Relaxed structures: amorphous Co57B22Fe12P9

A learned potential made each cell by melting and quenching, and DFT then relaxed it at 0 K.

A cell of the glass, with its volume free (22 B, 57 Co, 12 Fe and 9 P atoms), relaxed in r2SCAN:
100
Lattice="9.9242 0 0 0 9.9242 0 0 0 9.9242" pbc="T T T"
Co 7.734 5.707 0.115
Fe 2.417 2.108 0.161
Co 4.678 2.937 0.396
B 5.627 1.086 0.512
Co 4.381 7.888 0.648
Co 8.602 0.24 0.745
Co 1.838 7.367 0.737
Co 2.011 9.701 0.655
Co 7.078 2.458 0.821
Co 0.478 5.504 0.854
Co 9.202 7.713 0.881
Fe 5.214 5.618 1.005
Co 2.874 4.576 1.108
Co 8.884 3.816 1.584
Co 6.805 7.562 1.631
Co 4.147 0.333 1.717
Co 0.47 1.507 1.808
B 8.72 5.923 1.84
P 1.111 3.59 1.894
B 8.381 1.948 2.142
Co 6.612 0.377 2.205
P 5.254 2.187 2.305
B 0.656 6.986 2.348
B 5.24 8.676 2.378
Co 2.857 2.219 2.523
B 8.206 8.893 2.456
B 2.103 0.303 2.602
Co 0.435 9.024 2.553
Co 7.04 5.168 2.655
Co 2.992 8.27 2.653
Co 4.508 4.242 2.866
Co 2.498 5.964 3.051
Fe 4.972 6.636 3.171
Co 8.67 7.193 3.315
Fe 0.125 5.185 3.4
Co 8.634 0.602 3.505
Co 6.994 2.797 3.501
B 5.314 0.213 3.819
Co 9.424 2.881 3.886
Co 6.729 8.54 3.997
Fe 2.036 3.693 4.086
B 4.615 8.479 4.055
Co 3.321 0.145 4.242
Co 1.03 0.962 4.259
Co 0.969 7.397 4.306
Co 4.679 2.216 4.379
P 7.232 6.293 4.66
Co 5.833 4.57 4.942
P 3.778 5.391 4.873
Fe 9.281 8.993 5.138
B 1.606 9.11 5.13
Fe 6.959 0.923 5.192
B 9.768 4.374 5.231
Fe 3.156 7.629 5.198
B 9.191 1.351 5.435
P 2.716 1.791 5.486
B 6.069 2.766 5.661
Co 1.581 5.437 5.7
Co 9.222 6.371 5.652
Co 5.452 6.897 5.733
Co 5.143 9.264 5.784
Co 0.738 2.742 6.029
Fe 8.071 3.146 6.043
Co 3.468 3.708 6.253
Fe 7.395 8.156 6.567
Co 4.777 1.57 6.705
Co 1.114 7.748 6.718
Fe 3.034 9.638 6.746
Co 0.737 0.343 6.781
Fe 7.313 5.499 6.986
B 4.313 7.878 7.068
Co 9.699 4.592 7.215
Co 3.558 6.009 7.174
B 9.316 8.761 7.224
Co 8.355 0.678 7.337
P 6.28 0.101 7.424
Co 5.563 3.929 7.388
B 1.764 4.153 7.395
Co 2.368 2.023 7.712
B 9.538 2.443 7.763
Co 9.03 6.897 8.1
B 4.253 2.527 8.325
Co 1.391 5.961 8.438
Co 5.621 6.781 8.455
B 2.009 0.217 8.577
Co 6.296 1.836 8.641
Co 2.793 8.206 8.57
B 4.699 8.623 8.622
Co 8.079 3.611 8.653
Co 3.232 4.152 8.708
Co 0.47 8.699 8.957
Co 4.017 0.601 9.076
Co 0.327 1.144 9.142
B 9.387 5.143 9.091
B 8.335 1.749 9.165
Co 0.735 3.568 9.266
P 7.567 7.769 9.368
P 6.214 4.225 9.457
P 3.369 6.196 9.53
Co 6.197 9.342 9.524

A cell of the glass, with its volume free (22 B, 57 Co, 12 Fe and 9 P atoms), relaxed in r2SCAN:
100
Lattice="9.911 0 0 0 9.911 0 0 0 9.911" pbc="T T T"
Co 3.178 8.902 0.347
Co 8.824 1.345 0.401
Co 8.171 5.683 0.352
Co 6.278 4.164 0.477
B 3.029 2.798 0.664
B 4.156 4.228 1.046
P 9.223 7.572 1.018
B 4.537 0.327 1.169
Fe 4.464 6.644 1.165
B 7.111 2.349 1.342
Co 1.043 3.096 1.349
Fe 7.04 7.838 1.261
Co 6.564 0.345 1.523
Co 4.951 2.34 1.517
P 0.595 0.758 1.586
B 6.451 5.893 1.566
Fe 1.478 7.921 1.567
Co 8.611 3.642 1.691
B 5.053 8.669 1.762
Co 2.739 1.095 1.9
Co 0.13 5.611 1.929
Fe 2.432 5.574 2.349
Co 5.235 4.762 2.678
Co 3.009 3.357 2.861
B 6.316 1.629 3.016
Co 8.257 1.606 3.036
Co 3.323 8.149 2.989
B 0.972 4.066 3.137
Co 7.736 5.725 3.12
B 9.153 9.769 3.051
Fe 5.766 7.326 3.221
Co 9.271 7.783 3.214
Co 4.803 0.252 3.284
B 4.067 6.255 3.309
Co 1.2 9.581 3.457
Co 0.748 2.056 3.597
Co 7.281 9.227 3.609
B 1.349 7.597 3.651
Co 5.063 2.717 4.056
Co 8.973 3.788 4.142
Co 0.442 5.753 4.203
B 7.542 7.344 4.274
Co 2.892 1.492 4.448
P 6.743 4.137 4.351
Co 2.504 6.466 4.706
B 4.361 7.173 4.763
Co 4.165 4.9 4.873
Co 6.592 1.004 5.047
Fe 9.099 0.243 5.122
B 8.282 2.185 5.078
Co 1.827 3.859 5.097
B 1.309 0.618 5.261
Co 2.852 8.893 5.333
Co 6.297 6.131 5.441
Co 5.544 8.592 5.357
B 3.729 3.032 5.545
Co 0.567 8.104 5.505
P 4.48 0.565 5.559
Co 8.733 6.24 5.655
Co 0.147 2.298 5.998
B 0.047 4.436 6.045
Fe 7.789 8.357 6.081
Co 5.65 3.703 6.281
Co 8.025 3.962 6.359
Fe 1.397 5.895 6.724
Co 3.739 6.907 6.674
Co 7.7 1.742 7.035
Fe 2.647 1.855 6.958
B 5.075 5.462 6.956
Co 1.048 0.127 7.144
Fe 3.249 4.342 7.174
Co 5.111 1.697 7.287
P 9.789 7.632 7.545
Co 4.014 9.302 7.508
Co 6.408 9.696 7.489
Co 5.829 7.411 7.563
Co 9.116 5.451 7.843
Co 8.785 9.592 7.835
Co 0.921 3.627 7.893
Co 2.009 8.003 7.88
B 6.536 3.14 8
P 9.63 1.727 8.105
Co 6.764 5.171 8.073
B 2.405 9.873 8.617
Fe 7.816 7.528 8.729
B 2.646 2.968 8.751
Co 4.603 3.383 8.93
Co 4.538 5.758 8.872
Fe 8.29 3.393 9.043
Co 3.888 1.151 9.354
Co 1.442 1.512 9.391
Co 6.384 1.685 9.389
Co 0.646 6.589 9.477
P 2.789 6.859 9.516
Co 5.47 8.907 9.572
P 7.564 9.634 9.582
B 6.248 6.398 9.729
Co 0.523 9.164 9.652
P 0.191 4.512 9.796
Co 2.475 4.662 9.796

A cell of the glass, with its volume free (22 B, 57 Co, 12 Fe and 9 P atoms), relaxed in r2SCAN:
100
Lattice="9.9117 0 0 0 9.9117 0 0 0 9.9117" pbc="T T T"
B 5.929 9.243 0.195
Co 9.4 1.464 0.472
B 7.383 0.443 0.601
P 3.152 1.385 0.561
Co 4.793 2.927 0.576
Co 0.323 3.89 0.559
Co 0.69 7.538 0.559
Co 7.195 2.708 0.692
Fe 7.914 6.673 0.751
P 1.803 5.531 0.917
Fe 3.219 7.487 1.126
B 8.014 4.569 1.228
Co 1.793 9.597 1.181
Co 5.464 0.82 1.432
Co 8.963 9.178 1.39
Co 1.433 2.236 1.9
Co 3.21 4.196 1.885
Co 9.775 5.793 1.945
P 5.429 6.579 1.95
Co 5.868 4.485 2.15
Co 6.499 8.518 2.066
B 9.906 0.988 2.334
Co 8.977 3.14 2.36
B 5.826 2.491 2.469
Co 7.738 1.117 2.564
Co 3.649 1.963 2.65
Co 3.975 9.569 2.825
Co 0.538 8.061 2.939
B 2.499 8.318 2.867
P 8.304 7.552 2.967
Fe 2.18 6.214 3.078
Co 7.899 5.374 3.19
B 4.255 5.389 3.295
B 9.31 9.692 3.376
Co 0.878 4.028 3.503
Co 1.628 0.269 3.595
Co 4.366 7.406 3.633
B 5.688 9.079 3.776
B 2.844 4.32 3.853
Co 5.588 1.196 4.044
Co 7.061 3.223 3.97
Fe 4.642 3.492 4.12
B 3.528 0.956 4.405
Fe 9.587 1.769 4.379
Co 7.515 9.453 4.374
Co 0.136 6.174 4.451
Co 2.176 2.408 4.661
P 8.89 4.202 4.727
B 7.42 1.485 4.812
Fe 6.036 5.467 4.813
B 1.793 5.01 5.026
Fe 2.081 7.867 4.952
Co 7.97 7.148 5.057
Co 9.858 9.108 5.199
Co 3.647 5.687 5.265
Co 4.519 9.271 5.379
B 6.339 8.357 5.579
B 6.074 2.801 5.7
B 4.845 7.296 5.802
Co 2.376 0.185 6
B 8.424 0.601 6.014
Co 4.191 2.06 6.097
B 9.723 7.277 6.145
Co 0.639 3.688 6.156
B 4.779 4.117 6.213
Co 8.106 2.664 6.287
Co 6.362 0.682 6.418
B 6.554 6.8 6.439
Co 8.856 5.486 6.628
Co 1.454 6.175 6.57
Co 0.331 1.133 6.675
Fe 8.143 8.622 6.939
Co 6.668 4.602 7.04
Co 3.282 7.934 7.101
P 2.154 2.294 7.162
Co 2.945 4.294 7.17
Co 0.984 8.542 7.286
P 4.32 0.419 7.508
Fe 4.805 6 7.545
Fe 5.673 8.47 7.692
Co 8.219 0.87 8.129
P 0.632 4.752 8.141
Co 4.874 3.367 8.216
P 7.176 2.872 8.335
Co 7.221 6.562 8.311
Co 9.808 2.623 8.413
Fe 9.548 6.934 8.477
Co 1.96 0.656 8.624
Co 2.122 6.419 8.798
Co 5.999 1.048 8.974
B 3.812 7.432 8.971
Co 8.45 4.58 9.061
Co 9.882 9.42 9.114
B 2.147 8.457 9.2
Co 7.632 8.676 9.293
Co 2.356 3.142 9.412
Co 3.996 9.437 9.508
Co 6.242 4.831 9.696
Fe 3.938 5.143 9.656
Co 5.533 7.3 9.867

A cell of the glass, with its volume free (22 B, 57 Co, 12 Fe and 9 P atoms), relaxed in r2SCAN:
100
Lattice="9.9232 0 0 0 9.9232 0 0 0 9.9232" pbc="T T T"
Co 0.134 2.975 0.141
Co 4.374 4.066 0.17
B 4.51 7.339 0.255
P 1.442 9.717 0.347
B 6.135 9.857 0.366
Fe 6.095 5.791 0.65
B 2.425 3.228 0.958
Co 2.735 8.045 0.972
Co 8.831 4.91 1.139
Fe 1.72 5.098 1.14
P 6.094 2.936 1.276
B 7.453 9.292 1.472
Co 0.346 6.956 1.562
Co 7.854 7.287 1.626
Co 3.679 0.135 1.722
Co 8.823 1.142 1.691
Co 3.992 6.174 1.736
Co 5.46 8.374 1.683
Co 1.584 1.532 1.784
Co 3.999 2.379 2.021
Co 6.296 0.933 2.136
B 3.337 4.271 2.165
P 9.611 3.066 2.327
B 2.214 6.837 2.424
Co 0.772 9.222 2.385
P 7.337 5.385 2.589
Co 5.309 4.414 2.726
Co 7.499 3.174 2.899
B 9.177 8.012 2.947
B 8.803 9.738 3.037
B 0.989 5.572 3.06
Co 1.618 3.564 3.172
Fe 5.669 6.737 3.544
Co 3.573 7.994 3.518
Co 7.076 8.809 3.569
Co 4.93 -0.001 3.765
B 3.725 3.479 3.796
Co 0.412 1.269 3.896
Co 3.105 5.526 3.887
Co 9.043 6.244 3.856
Co 2.933 1.508 4.021
Co 5.382 2.283 4.105
Co 1.224 7.326 4.089
Co 7.902 1.221 4.29
P 1.865 9.416 4.353
Co 9.251 3.408 4.726
Co 7.173 5.012 4.657
Co 9.304 8.852 4.804
B 1.377 2.769 5.021
B 5.523 8.455 4.963
Fe 1.078 4.992 5.139
Co 4.911 4.407 5.247
P 6.956 3.038 5.415
B 4.257 1.313 5.508
B 2.601 6.888 5.521
Fe 7.42 7.408 5.555
Co 4.649 6.762 5.701
B 9.792 6.965 5.695
Co 3.665 9.21 5.751
Fe 6.207 0.549 5.861
B 3.138 5.216 5.918
P 9.5 0.868 5.979
Co 1.745 0.994 6.088
Co 3.112 3.066 6.157
Co 1.276 8.302 6.347
Co 8.931 5.292 6.446
Co 6.413 5.453 6.797
Co 0.664 3.275 6.927
Co 8.137 2.123 7.032
Fe 5.645 8.584 7.148
Co 8.149 9.328 7.114
Co 5.661 2.948 7.242
Co 1.613 5.897 7.233
Co 4.202 1 7.468
Co 3.288 7.589 7.531
Co 4.067 4.857 7.616
B 7.226 7.216 7.611
B 2.278 2.028 7.72
Co 9.225 7.309 7.71
B 0.238 9.084 7.908
Co 2.333 9.676 8.095
Fe 0.349 1.158 8.256
B 3.862 2.872 8.253
P 8.932 3.883 8.298
Co 6.589 0.666 8.372
Fe 5.359 6.663 8.491
B 5.87 4.625 8.575
Co 2.16 3.814 8.829
Co 7.761 5.672 8.843
Co 1.216 7.715 9.049
Co 0.323 5.468 9.142
Co 7.083 3.244 9.279
Fe 2.976 6.112 9.345
Co 4.506 9.129 9.256
P 8.432 1.411 9.428
Co 7.011 8.193 9.42
Fe 2.755 1.582 9.664
Co 5.066 1.6 9.804
B 9.002 6.96 9.845
Fe 9.16 9.143 9.841
